Relaxed structures from a DFT study of TiCl4 adsorbed on bare zinc-blende ZnS(110)

They can include metastable forms and reference structures, such as a clean host or a free molecule. Learned potentials proposed many of the starting structures, and made any amorphous part.

A slab (Cl4S30TiZn30), relaxed in r2SCAN+rVV10 with the first 24 atoms held:
65
Lattice="11.3905 0 0 0 10.7391 0 0 0 29" pbc="T T F"
S 1.899 3.935 5
S 5.695 3.935 5.001
S 9.492 3.935 5
S 1.899 9.304 5
S 5.695 9.304 5.001
S 9.492 9.304 5
Zn 0 5.002 5.55
Zn 3.797 5.002 5.551
Zn 7.594 5.002 5.551
Zn 0 10.371 5.551
Zn 3.797 10.371 5.551
Zn 7.594 10.371 5.551
S 0 1.351 7.039
S 3.797 1.351 7.039
S 7.594 1.351 7.039
Zn 1.899 2.704 6.959
Zn 5.695 2.704 6.959
Zn 9.492 2.704 6.959
S 0 6.721 7.039
S 3.797 6.72 7.039
S 7.594 6.72 7.039
Zn 1.899 8.074 6.959
Zn 5.695 8.073 6.959
Zn 9.492 8.074 6.959
Zn 7.598 0.028 8.947
Zn 11.381 0.011 8.928
S 1.906 3.99 8.934
S 5.696 3.989 8.938
S 9.48 3.997 8.92
Zn 3.806 5.346 8.928
Zn 11.383 5.326 8.91
Zn 7.588 5.363 8.932
S 1.908 9.407 8.906
S 5.703 9.395 8.919
S 9.49 9.385 8.936
Zn 3.82 0.035 8.982
Zn 1.877 7.93 10.697
S 0.014 1.403 10.803
S 7.612 1.404 10.831
S 3.812 6.699 10.815
S 7.587 6.715 10.815
S 11.358 6.678 10.776
S 3.81 1.337 10.919
Zn 5.683 2.74 10.948
Zn 1.944 2.75 10.944
Zn 9.514 2.782 10.939
Zn 5.691 8.083 10.863
Zn 9.486 8.053 10.884
Zn 11.22 10.439 12.234
Zn 7.59 10.408 12.274
Zn 7.622 5.029 12.352
Zn 3.803 5.109 12.478
Zn 0.066 5.186 12.537
S 1.831 9.345 12.572
Zn 3.891 10.511 12.612
S 5.757 9.266 12.822
S 1.924 3.944 12.89
S 5.715 3.976 12.894
S 9.539 4 12.888
S 9.451 9.288 12.863
Cl 0.357 6.99 14.34
Cl 3.76 6.941 14.622
Ti 2.121 8.405 14.797
Cl 3.321 10.473 15.024
Cl 1.459 8.668 16.87

A slab (Cl4S30TiZn30), relaxed in r2SCAN+rVV10 with the first 24 atoms held:
65
Lattice="11.3905 0 0 0 10.7391 0 0 0 29" pbc="T T F"
S 1.899 3.935 5
S 5.695 3.935 5.001
S 9.492 3.935 5
S 1.899 9.304 5
S 5.695 9.304 5.001
S 9.492 9.304 5
Zn 0 5.002 5.55
Zn 3.797 5.002 5.551
Zn 7.594 5.002 5.551
Zn 0 10.371 5.551
Zn 3.797 10.371 5.551
Zn 7.594 10.371 5.551
S 0 1.351 7.039
S 3.797 1.351 7.039
S 7.594 1.351 7.039
Zn 1.899 2.704 6.959
Zn 5.695 2.704 6.959
Zn 9.492 2.704 6.959
S 0 6.721 7.039
S 3.797 6.72 7.039
S 7.594 6.72 7.039
Zn 1.899 8.074 6.959
Zn 5.695 8.073 6.959
Zn 9.492 8.074 6.959
Zn 7.588 0.015 8.947
Zn 11.379 0.002 8.935
S 1.89 4.009 8.92
S 5.718 4.006 8.923
S 9.487 3.997 8.937
Zn 3.809 5.337 8.917
Zn 7.602 5.382 8.943
Zn 11.379 5.362 8.931
S 1.894 9.381 8.925
S 5.698 9.377 8.929
S 9.485 9.377 8.942
Zn 3.805 10.733 8.934
S 0.003 1.361 10.828
S 3.807 1.411 10.769
S 3.822 6.678 10.795
S 7.589 6.733 10.839
S 11.38 6.706 10.835
Zn 1.934 7.964 10.788
S 7.575 1.355 10.855
Zn 1.905 2.744 10.906
Zn 9.477 2.708 10.919
Zn 5.69 2.773 10.931
Zn 5.671 8.077 10.892
Zn 9.491 8.075 10.909
Zn 7.566 5.019 12.344
Zn 11.383 4.987 12.339
Zn 11.341 10.418 12.335
Zn 7.601 10.378 12.352
Zn 3.893 10.668 12.449
Zn 3.75 5.161 12.528
S 1.952 9.347 12.663
S 5.676 9.309 12.842
S 1.881 3.916 12.867
S 9.468 3.942 12.871
S 5.662 3.975 12.89
S 9.501 9.291 12.897
Cl 3.33 6.844 14.416
Cl 3.374 0.636 14.687
Ti 2.99 9.047 14.982
Cl 1.119 9.008 16.071
Cl 4.524 8.992 16.552

A slab (Cl4S30TiZn30), relaxed in r2SCAN+rVV10 with the first 24 atoms held:
65
Lattice="11.3905 0 0 0 10.7391 0 0 0 29" pbc="T T F"
S 1.899 3.935 5
S 5.695 3.935 5.001
S 9.492 3.935 5
S 1.899 9.304 5
S 5.695 9.304 5.001
S 9.492 9.304 5
Zn 0 5.002 5.55
Zn 3.797 5.002 5.551
Zn 7.594 5.002 5.551
Zn 0 10.371 5.551
Zn 3.797 10.371 5.551
Zn 7.594 10.371 5.551
S 0 1.351 7.039
S 3.797 1.351 7.039
S 7.594 1.351 7.039
Zn 1.899 2.704 6.959
Zn 5.695 2.704 6.959
Zn 9.492 2.704 6.959
S 0 6.721 7.039
S 3.797 6.72 7.039
S 7.594 6.72 7.039
Zn 1.899 8.074 6.959
Zn 5.695 8.073 6.959
Zn 9.492 8.074 6.959
Zn 0.007 0.005 8.935
Zn 3.797 0.009 8.935
Zn 7.586 0.005 8.935
S 1.899 3.999 8.929
S 5.694 3.999 8.93
S 9.492 3.997 8.93
Zn 0.003 5.352 8.926
Zn 3.797 5.367 8.938
Zn 7.59 5.352 8.927
S 1.902 9.378 8.933
S 5.692 9.378 8.933
S 9.492 9.384 8.93
S 7.606 1.348 10.839
S 11.377 1.348 10.839
S 3.797 1.396 10.805
S 0.013 6.703 10.805
S 3.797 6.717 10.835
S 7.58 6.703 10.805
Zn 9.492 7.997 10.819
Zn 1.877 2.734 10.923
Zn 5.716 2.734 10.923
Zn 9.492 2.741 10.924
Zn 1.897 8.068 10.898
Zn 5.696 8.068 10.898
Zn 3.796 4.999 12.339
Zn 0.047 10.377 12.317
Zn 3.796 10.43 12.277
Zn 7.546 10.377 12.317
Zn 7.607 5.119 12.479
Zn 11.376 5.119 12.479
S 9.492 9.274 12.796
S 9.492 3.938 12.87
S 1.888 3.95 12.873
S 5.705 3.95 12.873
S 1.933 9.32 12.855
S 5.66 9.32 12.855
Cl 0.002 6.917 14.403
Cl 7.591 6.917 14.403
Ti 9.492 7.82 15.173
Cl 9.492 9.849 16.014
Cl 9.492 6.742 17.079
